Relaxed structures from a DFT study of Mo on Zn's site in ZnO (P63mc)

They can include metastable forms and reference structures, such as a clean host or a free molecule. Learned potentials proposed many of the starting structures, and made any amorphous part.

A periodic cell (MoO150Zn149, charge +3, net moment 1 μB), relaxed in HSE06:
300
Lattice="16.2469 0 0 -8.1234 14.0702 0 0 0 15.663" pbc="T T T"
Zn -0.032 1.896 0.014
Zn 3.28 1.896 0.013
Zn 6.524 1.89 0.019
Zn 12.971 1.89 0.019
Zn -1.649 4.709 0.022
Zn 1.624 4.725 0.045
Zn 4.897 4.708 0.022
Zn -4.871 10.284 0.031
Zn 8.119 10.284 0.031
Zn -6.499 13.084 0.03
Zn -3.219 13.123 0.049
Zn 6.467 13.123 0.049
O 0.025 1.862 1.977
O 3.223 1.862 1.977
O 6.494 1.879 1.989
O 9.748 1.876 1.972
O 13.001 1.879 1.989
O -1.626 4.687 1.992
O 1.624 4.693 2.008
O 4.874 4.687 1.992
O 8.122 4.69 1.973
O 11.373 4.69 1.973
O -3.249 7.506 1.973
O -0.001 7.504 1.974
O 3.249 7.504 1.974
O 6.498 7.506 1.973
O 9.748 7.506 1.974
O -4.878 10.323 1.999
O -1.627 10.32 1.974
O 1.624 10.32 1.968
O 4.875 10.32 1.973
O 8.126 10.323 1.998
O -3.251 13.133 2.01
O -0.002 13.134 1.973
O 3.251 13.134 1.973
O 6.499 13.133 2.01
O -6.499 13.162 1.985
Zn 4.882 0.942 2.612
Zn 8.13 0.936 2.607
Zn 11.365 0.936 2.607
Zn 14.613 0.942 2.612
Zn -0.005 3.761 2.611
Zn 3.253 3.761 2.61
Zn 6.508 3.759 2.616
Zn 9.748 3.753 2.6
Zn 12.987 3.759 2.616
Zn -1.625 6.575 2.608
Zn 1.624 6.585 2.616
Zn 4.873 6.575 2.608
Zn 8.123 6.566 2.601
Zn 11.372 6.566 2.601
Zn -3.241 9.375 2.609
Zn 0.002 9.382 2.599
Zn 3.246 9.382 2.599
Zn 6.489 9.375 2.609
Zn 9.748 9.367 2.619
Zn -4.869 12.188 2.622
Zn -1.609 12.186 2.616
Zn 1.624 12.193 2.598
Zn 4.857 12.186 2.615
Zn 8.117 12.188 2.622
Zn 1.624 0.942 2.685
O 4.882 0.938 4.597
O 8.125 0.936 4.589
O 11.37 0.936 4.589
O 14.613 0.938 4.597
O -0.002 3.76 4.597
O 3.25 3.76 4.597
O 6.498 3.752 4.597
O 9.748 3.752 4.583
O 12.998 3.752 4.597
O -1.624 6.57 4.59
O 1.624 6.571 4.597
O 4.872 6.57 4.59
O 8.122 6.566 4.584
O 11.373 6.566 4.584
O -3.244 9.378 4.591
O 0.001 9.381 4.583
O 3.248 9.381 4.583
O 6.492 9.378 4.59
O 9.748 9.379 4.599
O -4.871 12.19 4.609
O -1.62 12.192 4.596
O 1.624 12.193 4.582
O 4.869 12.192 4.596
O 8.119 12.19 4.609
O 1.624 0.936 4.705
Zn -0.058 1.91 5.196
Zn 3.307 1.91 5.196
Zn 6.52 1.881 5.215
Zn 9.747 1.88 5.208
Zn 12.975 1.881 5.215
Zn -1.638 4.706 5.214
Zn 1.624 4.707 5.213
Zn 4.886 4.706 5.214
Zn 8.129 4.694 5.209
Zn 11.366 4.694 5.209
Zn -3.252 7.501 5.21
Zn -0.002 7.512 5.212
Zn 3.25 7.512 5.212
Zn 6.5 7.501 5.21
Zn 9.748 7.494 5.21
Zn -4.867 10.294 5.212
Zn -1.618 10.313 5.213
Zn 1.624 10.319 5.206
Zn 4.866 10.313 5.213
Zn 8.115 10.294 5.212
Zn -6.499 13.07 5.208
Zn -3.231 13.127 5.21
Zn 0.008 13.131 5.211
Zn 3.24 13.131 5.211
Zn 6.479 13.127 5.21
O -0.02 1.886 7.238
O 3.268 1.886 7.237
O 6.501 1.878 7.205
O 9.747 1.88 7.195
O 12.994 1.878 7.205
O -1.627 4.691 7.205
O 1.624 4.689 7.208
O 4.875 4.691 7.205
O 8.124 4.69 7.195
O 11.371 4.69 7.195
O -3.252 7.5 7.197
O -0.001 7.504 7.2
O 3.25 7.504 7.2
O 6.5 7.5 7.197
O 9.748 7.501 7.196
O -4.873 10.308 7.203
O -1.626 10.317 7.201
O 1.624 10.318 7.193
O 4.874 10.317 7.201
O 8.121 10.308 7.203
O -3.242 13.135 7.205
O 0.001 13.134 7.199
O 3.247 13.134 7.199
O 6.491 13.135 7.205
O -6.499 13.115 7.27
Zn 1.624 0.947 7.36
Zn 4.913 0.926 7.821
Zn 8.135 0.937 7.814
Zn 11.36 0.937 7.814
Zn 14.582 0.926 7.821
Zn -0.007 3.793 7.822
Zn 3.255 3.793 7.822
Zn 6.508 3.759 7.817
Zn 9.747 3.755 7.814
Zn 12.987 3.759 7.817
Zn -1.627 6.575 7.816
Zn 1.624 6.583 7.817
Zn 4.875 6.575 7.815
Zn 8.124 6.563 7.815
Zn 11.371 6.563 7.815
Zn -3.239 9.367 7.816
Zn 0.004 9.381 7.816
Zn 3.244 9.381 7.815
Zn 6.487 9.367 7.816
Zn 9.748 9.364 7.816
Zn -4.824 12.158 7.8
Zn -1.604 12.185 7.817
Zn 1.624 12.19 7.814
Zn 4.853 12.185 7.817
Zn 8.072 12.158 7.8
O 4.868 0.932 9.83
O 8.122 0.936 9.805
O 11.373 0.936 9.805
O 14.627 0.932 9.83
O 0.01 3.748 9.831
O 3.239 3.748 9.831
O 6.492 3.75 9.809
O 9.748 3.752 9.803
O 13.003 3.751 9.809
O -1.621 6.565 9.806
O 1.624 6.565 9.81
O 4.869 6.565 9.806
O 8.122 6.567 9.803
O 11.373 6.567 9.803
O -3.247 9.381 9.807
O 0.001 9.381 9.804
O 3.247 9.381 9.804
O 6.495 9.381 9.807
O 9.748 9.387 9.809
O -4.862 12.198 9.819
O -1.624 12.194 9.811
O 1.624 12.192 9.803
O 4.872 12.194 9.811
O 8.11 12.198 9.819
Zn -6.499 13.078 10.184
Zn -0.073 1.918 10.367
Zn 3.321 1.918 10.369
Zn 6.527 1.887 10.425
Zn 9.747 1.881 10.419
Zn 12.967 1.887 10.424
Zn -1.645 4.709 10.428
Zn 1.624 4.721 10.443
Zn 4.893 4.709 10.428
Zn 8.129 4.694 10.423
Zn 11.366 4.694 10.423
Zn -3.252 7.499 10.419
Zn -0.002 7.513 10.425
Zn 3.25 7.513 10.425
Zn 6.5 7.499 10.419
Zn 9.748 7.495 10.424
Zn -4.868 10.286 10.425
Zn -1.617 10.311 10.425
Zn 1.624 10.318 10.426
Zn 4.866 10.311 10.425
Zn 8.116 10.286 10.425
Zn -3.219 13.12 10.438
Zn 0.01 13.131 10.423
Zn 3.238 13.131 10.423
Zn 6.468 13.12 10.438
O 1.624 0.912 10.625
O 6.492 1.883 12.415
O 9.747 1.884 12.407
O 13.003 1.883 12.415
O -1.624 4.68 12.418
O 1.624 4.685 12.435
O 4.872 4.68 12.418
O 8.122 4.689 12.41
O 11.373 4.689 12.41
O -3.254 7.494 12.407
O -0.006 7.501 12.413
O 3.254 7.501 12.413
O 6.502 7.493 12.407
O 9.748 7.503 12.411
O -4.878 10.306 12.417
O -1.634 10.319 12.414
O 1.624 10.32 12.413
O 4.882 10.319 12.414
O 8.126 10.306 12.417
O -3.26 13.142 12.432
O -0.001 13.142 12.412
O 3.249 13.142 12.412
O 6.508 13.142 12.432
O 0.056 1.863 12.561
O 3.193 1.862 12.56
O -6.499 13.164 12.649
Mo 1.623 0.869 12.794
Zn 8.144 0.943 13.042
Zn 11.35 0.943 13.042
Zn 9.748 3.759 13.04
Zn -1.633 6.58 13.043
Zn 1.624 6.608 13.048
Zn 4.882 6.58 13.043
Zn 8.128 6.56 13.041
Zn 11.367 6.56 13.041
Zn -3.232 9.347 13.044
Zn 6.48 9.347 13.044
Zn 0.002 9.382 13.038
Zn 3.246 9.382 13.038
Zn -1.583 12.177 13.047
Zn 1.624 12.194 13.038
Zn 4.832 12.177 13.047
Zn 5.004 0.892 13.122
Zn 14.49 0.891 13.122
Zn 6.515 3.765 13.053
Zn 12.98 3.765 13.054
Zn -0.014 3.895 13.13
Zn 3.263 3.894 13.13
Zn 9.748 9.353 13.058
Zn -4.705 12.067 13.145
Zn 7.954 12.067 13.145
O 1.624 0.958 14.756
O 8.117 0.94 15.022
O 11.378 0.94 15.022
O 6.493 3.751 15.031
O 9.748 3.752 15.023
O 13.003 3.751 15.031
O -1.623 6.563 15.024
O 1.624 6.566 15.026
O 4.871 6.563 15.024
O 8.121 6.568 15.023
O 11.374 6.568 15.023
O -3.254 9.386 15.024
O -0.002 9.382 15.02
O 3.25 9.382 15.02
O 6.502 9.386 15.024
O 9.748 9.389 15.035
O -1.63 12.198 15.024
O 1.624 12.197 15.019
O 4.879 12.198 15.024
O 4.867 0.933 15.062
O 14.628 0.933 15.061
O 0.007 3.755 15.071
O 3.241 3.755 15.071
O -4.87 12.202 15.073
O 8.119 12.202 15.072
Zn 9.748 1.879 15.655
Zn 8.129 4.694 15.656
Zn 11.366 4.694 15.656
Zn -3.251 7.503 15.656
Zn -0.003 7.513 15.658
Zn 3.251 7.513 15.658
Zn 6.499 7.503 15.656
Zn 9.748 7.495 15.657
Zn -1.62 10.314 15.658
Zn 1.624 10.319 15.65
Zn 4.868 10.314 15.657
Zn 0.007 13.133 15.657
Zn 3.241 13.133 15.657

A periodic cell (MoO150Zn149, charge +2, net moment 2 μB), relaxed in HSE06:
300
Lattice="16.2469 0 0 -8.1234 14.0702 0 0 0 15.663" pbc="T T T"
Zn 6.515 1.886 0.016
Zn 12.981 1.886 0.016
Zn -1.641 4.7 0.016
Zn 1.624 4.712 0.031
Zn 4.89 4.7 0.016
Zn -4.874 10.3 0.016
Zn 8.123 10.3 0.017
Zn -3.231 13.122 0.031
Zn 6.479 13.122 0.031
O 0.021 1.864 1.97
O 3.228 1.864 1.97
O 6.497 1.878 1.991
O 9.748 1.876 1.977
O 12.999 1.878 1.991
O -1.626 4.688 1.991
O 1.624 4.692 2.001
O 4.875 4.688 1.991
O 8.123 4.69 1.976
O 11.373 4.69 1.976
O -3.249 7.505 1.977
O 0 7.504 1.976
O 3.249 7.504 1.976
O 6.498 7.505 1.977
O 9.748 7.504 1.976
O -4.877 10.319 1.991
O -1.626 10.319 1.976
O 1.624 10.319 1.972
O 4.874 10.319 1.976
O 8.126 10.319 1.991
O -3.248 13.132 2.001
O -0.001 13.133 1.976
O 3.25 13.133 1.976
O 6.497 13.132 2.001
O -6.499 13.157 1.97
Zn 4.876 0.941 2.601
Zn 8.128 0.935 2.606
Zn 11.368 0.935 2.606
Zn 14.62 0.941 2.601
Zn -0.003 3.753 2.601
Zn 3.252 3.753 2.601
Zn 6.507 3.757 2.613
Zn 9.748 3.753 2.602
Zn 12.989 3.757 2.613
Zn -1.625 6.572 2.606
Zn 1.624 6.579 2.612
Zn 4.874 6.572 2.606
Zn 8.123 6.566 2.602
Zn 11.372 6.566 2.602
Zn -3.244 9.378 2.606
Zn 0.002 9.382 2.6
Zn 3.247 9.382 2.6
Zn 6.493 9.378 2.606
Zn 9.748 9.371 2.613
Zn -4.875 12.191 2.601
Zn -1.614 12.188 2.612
Zn 1.624 12.192 2.6
Zn 4.863 12.188 2.612
Zn 8.124 12.191 2.601
Zn 1.624 0.938 2.658
O 4.879 0.938 4.593
O 8.126 0.936 4.59
O 11.37 0.936 4.59
O 14.617 0.938 4.593
O -0.002 3.757 4.593
O 3.251 3.757 4.593
O 6.499 3.753 4.596
O 9.748 3.752 4.586
O 12.997 3.753 4.596
O -1.624 6.57 4.59
O 1.624 6.57 4.595
O 4.873 6.57 4.59
O 8.123 6.567 4.586
O 11.373 6.567 4.586
O -3.246 9.38 4.59
O 0.001 9.381 4.585
O 3.248 9.381 4.585
O 6.495 9.38 4.59
O 9.748 9.38 4.596
O -4.871 12.19 4.593
O -1.622 12.193 4.595
O 1.624 12.193 4.585
O 4.871 12.193 4.595
O 8.12 12.19 4.593
O 1.624 0.938 4.674
Zn -0.044 1.902 5.194
Zn 3.293 1.902 5.194
Zn 6.514 1.879 5.211
Zn 9.748 1.879 5.21
Zn 12.982 1.879 5.211
Zn -1.635 4.702 5.211
Zn 1.624 4.702 5.207
Zn 4.884 4.702 5.211
Zn 8.128 4.693 5.211
Zn 11.368 4.693 5.211
Zn -3.252 7.503 5.21
Zn -0.001 7.511 5.213
Zn 3.25 7.511 5.213
Zn 6.501 7.503 5.21
Zn 9.748 7.499 5.211
Zn -4.869 10.304 5.211
Zn -1.62 10.315 5.213
Zn 1.624 10.319 5.209
Zn 4.869 10.315 5.213
Zn 8.118 10.304 5.211
Zn -6.499 13.082 5.194
Zn -3.239 13.127 5.207
Zn 0.006 13.13 5.213
Zn 3.243 13.13 5.213
Zn 6.488 13.127 5.207
O -0.014 1.884 7.232
O 3.263 1.884 7.232
O 6.501 1.878 7.201
O 9.748 1.879 7.197
O 12.994 1.878 7.201
O -1.628 4.692 7.201
O 1.624 4.691 7.201
O 4.877 4.692 7.201
O 8.124 4.691 7.198
O 11.372 4.691 7.198
O -3.252 7.503 7.197
O -0.001 7.504 7.2
O 3.25 7.504 7.2
O 6.501 7.503 7.197
O 9.748 7.503 7.198
O -4.874 10.315 7.201
O -1.625 10.318 7.2
O 1.624 10.319 7.196
O 4.874 10.318 7.2
O 8.123 10.315 7.201
O -6.499 13.117 7.232
O -3.25 13.133 7.201
O 0 13.133 7.2
O 3.249 13.133 7.2
O 6.498 13.133 7.201
Zn 1.624 0.938 7.434
Zn 4.909 0.925 7.82
Zn 8.132 0.937 7.817
Zn 11.363 0.937 7.817
Zn 14.587 0.925 7.82
Zn -0.006 3.789 7.82
Zn 3.255 3.789 7.82
Zn 6.507 3.757 7.818
Zn 9.748 3.754 7.818
Zn 12.989 3.757 7.818
Zn -1.628 6.575 7.817
Zn 1.624 6.58 7.819
Zn 4.877 6.575 7.817
Zn 8.125 6.566 7.818
Zn 11.371 6.566 7.818
Zn -3.244 9.373 7.817
Zn 0.003 9.382 7.819
Zn 3.246 9.382 7.819
Zn 6.493 9.373 7.817
Zn 9.748 9.371 7.818
Zn -4.845 12.171 7.82
Zn -1.614 12.188 7.819
Zn 1.624 12.191 7.819
Zn 4.863 12.188 7.819
Zn 8.094 12.171 7.82
O 4.88 0.933 9.819
O 8.125 0.935 9.806
O 11.371 0.935 9.806
O 14.616 0.933 9.819
O 0.002 3.76 9.819
O 3.247 3.76 9.819
O 6.496 3.751 9.809
O 9.748 3.752 9.806
O 13 3.751 9.809
O -1.623 6.57 9.806
O 1.624 6.565 9.811
O 4.872 6.57 9.806
O 8.123 6.567 9.806
O 11.373 6.567 9.806
O -3.246 9.38 9.806
O 0.001 9.381 9.807
O 3.248 9.381 9.807
O 6.495 9.38 9.806
O 9.748 9.384 9.809
O -4.866 12.192 9.819
O -1.626 12.195 9.811
O 1.624 12.193 9.807
O 4.875 12.195 9.811
O 8.115 12.192 9.819
Zn -0.08 1.923 10.383
Zn 3.329 1.923 10.383
Zn 6.526 1.883 10.43
Zn 9.748 1.879 10.425
Zn 12.97 1.883 10.43
Zn -1.645 4.71 10.43
Zn 1.624 4.711 10.442
Zn 4.893 4.71 10.43
Zn 8.128 4.694 10.427
Zn 11.367 4.694 10.427
Zn -3.252 7.503 10.425
Zn -0.001 7.511 10.428
Zn 3.25 7.511 10.428
Zn 6.501 7.503 10.425
Zn 9.748 7.498 10.427
Zn -4.867 10.292 10.43
Zn -1.62 10.314 10.428
Zn 1.624 10.319 10.429
Zn 4.869 10.314 10.428
Zn 8.116 10.292 10.43
Zn -6.499 13.04 10.383
Zn -3.232 13.122 10.442
Zn 0.006 13.13 10.428
Zn 3.243 13.13 10.428
Zn 6.481 13.122 10.442
O 1.624 0.938 10.547
O 6.502 1.882 12.419
O 9.748 1.882 12.412
O 12.993 1.882 12.419
O -1.631 4.691 12.419
O 1.624 4.677 12.433
O 4.88 4.691 12.419
O 8.124 4.691 12.414
O 11.372 4.691 12.414
O -3.254 7.502 12.412
O -0.003 7.5 12.416
O 3.252 7.5 12.416
O 6.503 7.502 12.412
O 9.748 7.504 12.414
O -4.877 10.313 12.419
O -1.63 10.318 12.416
O 1.624 10.319 12.416
O 4.879 10.318 12.416
O 8.126 10.313 12.419
O -3.261 13.139 12.433
O -0.002 13.137 12.416
O 3.251 13.137 12.416
O 6.51 13.139 12.433
O -0.021 1.888 12.516
O 3.27 1.888 12.516
O -6.499 13.109 12.516
Mo 1.624 0.938 12.733
Zn 8.142 0.939 13.047
Zn 11.354 0.939 13.047
Zn 9.748 3.757 13.043
Zn -1.635 6.582 13.047
Zn 1.624 6.592 13.048
Zn 4.883 6.582 13.047
Zn 8.127 6.564 13.043
Zn 11.369 6.564 13.043
Zn -3.241 9.364 13.047
Zn 0.001 9.381 13.041
Zn 3.248 9.381 13.041
Zn 6.49 9.364 13.047
Zn -1.603 12.182 13.048
Zn 1.624 12.193 13.041
Zn 4.852 12.182 13.048
Zn 4.983 0.902 13.114
Zn 14.513 0.902 13.114
Zn 6.515 3.762 13.053
Zn 12.981 3.762 13.053
Zn -0.023 3.865 13.114
Zn 3.272 3.865 13.114
Zn 9.748 9.362 13.053
Zn -4.789 12.118 13.114
Zn 8.037 12.118 13.114
O 1.624 0.938 14.825
O 8.12 0.939 15.029
O 11.376 0.939 15.029
O 6.496 3.751 15.033
O 9.748 3.751 15.027
O 13 3.751 15.033
O -1.624 6.563 15.029
O 1.624 6.564 15.027
O 4.873 6.563 15.029
O 8.122 6.567 15.027
O 11.374 6.567 15.027
O -3.252 9.383 15.029
O -0.001 9.38 15.024
O 3.25 9.38 15.024
O 6.501 9.383 15.029
O 9.748 9.384 15.033
O -1.627 12.196 15.027
O 1.624 12.196 15.024
O 4.876 12.196 15.027
O 4.873 0.934 15.063
O 14.623 0.934 15.063
O 0.004 3.754 15.063
O 3.245 3.754 15.063
O -4.871 12.198 15.063
O 8.12 12.198 15.063
Zn 0.007 1.872 15.651
Zn 3.242 1.872 15.651
Zn 9.748 1.878 15.658
Zn 8.128 4.693 15.657
Zn 11.368 4.693 15.657
Zn -3.251 7.504 15.658
Zn -0.002 7.509 15.657
Zn 3.251 7.509 15.657
Zn 6.5 7.504 15.658
Zn 9.748 7.499 15.657
Zn -1.622 10.315 15.657
Zn 1.624 10.319 15.652
Zn 4.871 10.315 15.657
Zn -6.499 13.141 15.651
Zn 0.005 13.132 15.657
Zn 3.244 13.132 15.657

A periodic cell (MoO150Zn149, charge +3, net moment 1 μB), relaxed in DD-r2SCAN (23.1% exact exchange):
300
Lattice="16.1289 0 0 -8.0644 13.968 0 0 0 15.5288" pbc="T T T"
Zn -0.024 1.878 0.026
Zn 3.249 1.878 0.026
Zn 6.473 1.875 0.024
Zn 12.88 1.875 0.024
Zn -1.634 4.672 0.027
Zn 4.858 4.672 0.027
Zn -4.836 10.213 0.036
Zn 8.061 10.213 0.036
Zn -6.452 12.998 0.043
Zn 1.612 4.689 0.051
Zn -3.198 13.028 0.055
Zn 6.423 13.028 0.055
O 0.029 1.846 1.975
O 3.195 1.846 1.975
O 6.445 1.864 1.98
O 9.677 1.862 1.96
O 12.909 1.864 1.98
O -1.612 4.651 1.983
O 1.612 4.657 2
O 4.837 4.651 1.983
O 8.062 4.656 1.961
O 11.291 4.656 1.961
O -0.001 7.449 1.962
O 3.225 7.449 1.962
O -3.225 7.451 1.961
O 6.45 7.451 1.961
O 9.677 7.452 1.962
O -4.843 10.25 1.99
O -1.616 10.246 1.961
O 1.612 10.245 1.955
O 4.84 10.246 1.961
O 8.068 10.25 1.99
O -3.229 13.038 2.003
O -0.003 13.039 1.961
O 3.228 13.039 1.961
O 6.454 13.038 2.003
O -6.452 13.07 1.983
Zn 4.844 0.935 2.6
Zn 8.07 0.929 2.587
Zn 11.283 0.929 2.587
Zn 14.509 0.935 2.6
Zn -0.004 3.731 2.598
Zn 3.229 3.731 2.598
Zn 6.461 3.731 2.598
Zn 9.677 3.725 2.579
Zn 12.893 3.731 2.598
Zn -1.613 6.526 2.588
Zn 1.612 6.536 2.598
Zn 4.838 6.526 2.588
Zn 8.064 6.518 2.58
Zn 11.29 6.518 2.58
Zn -3.218 9.307 2.59
Zn 0.002 9.314 2.579
Zn 3.222 9.314 2.579
Zn 6.442 9.307 2.59
Zn 9.677 9.299 2.602
Zn -4.835 12.101 2.611
Zn -1.598 12.098 2.597
Zn 1.612 12.104 2.578
Zn 4.823 12.098 2.597
Zn 8.06 12.101 2.611
Zn 1.612 0.934 2.691
O 9.677 3.725 4.548
O 8.063 6.519 4.549
O 11.291 6.519 4.549
O 0.001 9.313 4.547
O 3.224 9.313 4.547
O 1.612 12.105 4.546
O 4.844 0.931 4.571
O 8.066 0.929 4.554
O 11.287 0.929 4.554
O 14.509 0.931 4.571
O -0.002 3.73 4.57
O 3.226 3.73 4.57
O 6.45 3.725 4.564
O 12.903 3.725 4.564
O -1.611 6.522 4.556
O 1.612 6.523 4.564
O 4.836 6.522 4.556
O -3.22 9.311 4.556
O 6.445 9.311 4.556
O 9.677 9.311 4.567
O -4.837 12.103 4.584
O -1.609 12.103 4.563
O 4.833 12.103 4.563
O 8.062 12.103 4.584
O 1.612 0.929 4.693
Zn -0.058 1.897 5.173
Zn 3.283 1.897 5.173
Zn 6.473 1.867 5.175
Zn 9.677 1.867 5.165
Zn 12.881 1.867 5.175
Zn -1.626 4.672 5.174
Zn 1.612 4.674 5.175
Zn 4.851 4.672 5.174
Zn 8.07 4.659 5.167
Zn 11.283 4.659 5.167
Zn -3.228 7.446 5.167
Zn 6.453 7.446 5.167
Zn 9.677 7.439 5.168
Zn -0.002 7.458 5.171
Zn 3.227 7.458 5.171
Zn -4.831 10.219 5.173
Zn -1.606 10.237 5.172
Zn 1.612 10.244 5.163
Zn 4.83 10.237 5.172
Zn 8.055 10.219 5.173
Zn -6.452 12.974 5.189
Zn -3.207 13.032 5.173
Zn 0.009 13.035 5.17
Zn 3.216 13.035 5.17
Zn 6.431 13.032 5.173
O 9.677 1.867 7.137
O -1.616 4.658 7.15
O 4.841 4.658 7.15
O 8.065 4.656 7.138
O 11.288 4.656 7.138
O -3.229 7.445 7.139
O -0.002 7.45 7.143
O 3.226 7.45 7.143
O 6.453 7.445 7.139
O 9.677 7.445 7.139
O -4.838 10.231 7.149
O -1.614 10.242 7.144
O 1.612 10.243 7.135
O 4.838 10.242 7.144
O 8.062 10.231 7.149
O 0.002 13.039 7.142
O 3.223 13.039 7.142
O -0.021 1.874 7.198
O 3.245 1.874 7.198
O 6.456 1.865 7.15
O 12.898 1.865 7.15
O 1.612 4.656 7.155
O -6.452 13.019 7.234
O -3.218 13.04 7.153
O 6.443 13.04 7.153
Zn 1.612 0.941 7.332
Zn 9.677 3.728 7.75
Zn -4.786 12.066 7.745
Zn 8.01 12.066 7.745
Zn 4.882 0.919 7.764
Zn 8.077 0.93 7.751
Zn 11.276 0.93 7.751
Zn 14.471 0.919 7.763
Zn 6.462 3.733 7.753
Zn 12.891 3.733 7.753
Zn -0.008 3.77 7.764
Zn 3.233 3.77 7.764
Zn -1.616 6.528 7.752
Zn 1.612 6.537 7.754
Zn 4.841 6.528 7.752
Zn 8.066 6.515 7.751
Zn 11.288 6.515 7.751
Zn -3.215 9.297 7.753
Zn 0.004 9.314 7.752
Zn 3.22 9.314 7.752
Zn 6.439 9.297 7.753
Zn 9.677 9.294 7.753
Zn -1.592 12.096 7.755
Zn 1.612 12.101 7.75
Zn 4.816 12.096 7.755
O 8.064 0.929 9.726
O 11.289 0.929 9.726
O 6.445 3.723 9.73
O 9.677 3.725 9.723
O 12.909 3.723 9.73
O -1.609 6.519 9.727
O 1.612 6.521 9.731
O 4.833 6.519 9.727
O 8.063 6.519 9.724
O 11.29 6.519 9.724
O -3.222 9.312 9.728
O 0.001 9.314 9.725
O 3.223 9.314 9.725
O 6.446 9.312 9.728
O 9.677 9.317 9.731
O -4.823 12.106 9.747
O -1.611 12.105 9.733
O 1.612 12.103 9.724
O 4.835 12.105 9.733
O 8.047 12.106 9.747
O 4.836 0.923 9.756
O 14.517 0.923 9.756
O 0.009 3.727 9.756
O 3.215 3.727 9.756
Zn -6.452 12.976 10.102
Zn -0.077 1.908 10.278
Zn 3.301 1.908 10.28
Zn 6.482 1.873 10.34
Zn 9.677 1.868 10.333
Zn 12.871 1.873 10.34
Zn -1.634 4.677 10.343
Zn 4.859 4.677 10.343
Zn 8.07 4.659 10.336
Zn 11.284 4.659 10.336
Zn -3.228 7.445 10.333
Zn 6.453 7.445 10.333
Zn 9.677 7.44 10.337
Zn -0.002 7.46 10.339
Zn 3.227 7.46 10.339
Zn -4.832 10.208 10.341
Zn -1.605 10.236 10.339
Zn 1.612 10.244 10.339
Zn 4.83 10.236 10.339
Zn 8.056 10.208 10.341
Zn 0.011 13.036 10.337
Zn 3.214 13.036 10.337
Zn 1.612 4.69 10.36
Zn -3.194 13.023 10.357
Zn 6.418 13.023 10.357
O 1.612 0.907 10.523
O 6.446 1.871 12.315
O 9.677 1.871 12.306
O 12.907 1.871 12.315
O -1.613 4.646 12.318
O 1.612 4.647 12.336
O 4.838 4.646 12.318
O 8.063 4.654 12.308
O 11.29 4.654 12.308
O -3.23 7.438 12.306
O -0.006 7.446 12.312
O 3.23 7.446 12.312
O 6.455 7.438 12.306
O 9.677 7.446 12.309
O -4.843 10.227 12.316
O -1.623 10.245 12.314
O 1.612 10.246 12.312
O 4.848 10.246 12.314
O 8.068 10.227 12.316
O -3.241 13.049 12.335
O -0.003 13.048 12.311
O 3.227 13.048 12.311
O 6.466 13.049 12.335
O 0.048 1.853 12.453
O 3.176 1.852 12.452
O -6.452 13.051 12.529
Mo 1.612 0.858 12.68
Zn 8.084 0.937 12.934
Zn 11.269 0.937 12.934
Zn 6.469 3.738 12.946
Zn 9.677 3.731 12.932
Zn 12.884 3.738 12.946
Zn -1.622 6.531 12.935
Zn 4.846 6.53 12.935
Zn 8.069 6.512 12.932
Zn 11.285 6.512 12.932
Zn 1.612 6.557 12.939
Zn -3.209 9.279 12.936
Zn 0.001 9.315 12.928
Zn 3.223 9.315 12.928
Zn 6.434 9.278 12.936
Zn -1.576 12.092 12.939
Zn 1.612 12.106 12.928
Zn 4.801 12.092 12.939
Zn 4.964 0.891 13.014
Zn 14.389 0.891 13.014
Zn -0.017 3.862 13.022
Zn 3.241 3.861 13.022
Zn 9.677 9.281 12.951
Zn -4.679 11.978 13.035
Zn 7.904 11.978 13.035
O 1.612 0.944 14.639
O 4.827 0.927 14.941
O 8.056 0.933 14.899
O 11.297 0.933 14.899
O 14.526 0.927 14.941
O 0.009 3.722 14.95
O 3.215 3.722 14.95
O 6.444 3.722 14.909
O 9.677 3.724 14.899
O 12.91 3.722 14.909
O -1.61 6.514 14.901
O 1.612 6.516 14.903
O 4.835 6.514 14.901
O 8.062 6.52 14.899
O 11.291 6.52 14.9
O -3.231 9.319 14.901
O -0.003 9.314 14.895
O 3.227 9.314 14.895
O 6.456 9.319 14.901
O 9.677 9.322 14.913
O -1.621 12.111 14.901
O 1.612 12.109 14.895
O 4.846 12.111 14.901
O -4.839 12.116 14.951
O 8.063 12.116 14.951
Zn 9.677 1.864 15.523
Zn 8.069 4.659 15.524
Zn 11.284 4.659 15.524
Zn -3.226 7.448 15.525
Zn 6.451 7.448 15.525
Zn 9.677 7.442 15.525
Zn -0.002 7.458 15.526
Zn 3.227 7.458 15.526
Zn -1.608 10.24 15.526
Zn 1.612 10.245 15.517
Zn 4.833 10.24 15.526
Zn 0.006 13.037 15.525
Zn 3.218 13.037 15.525
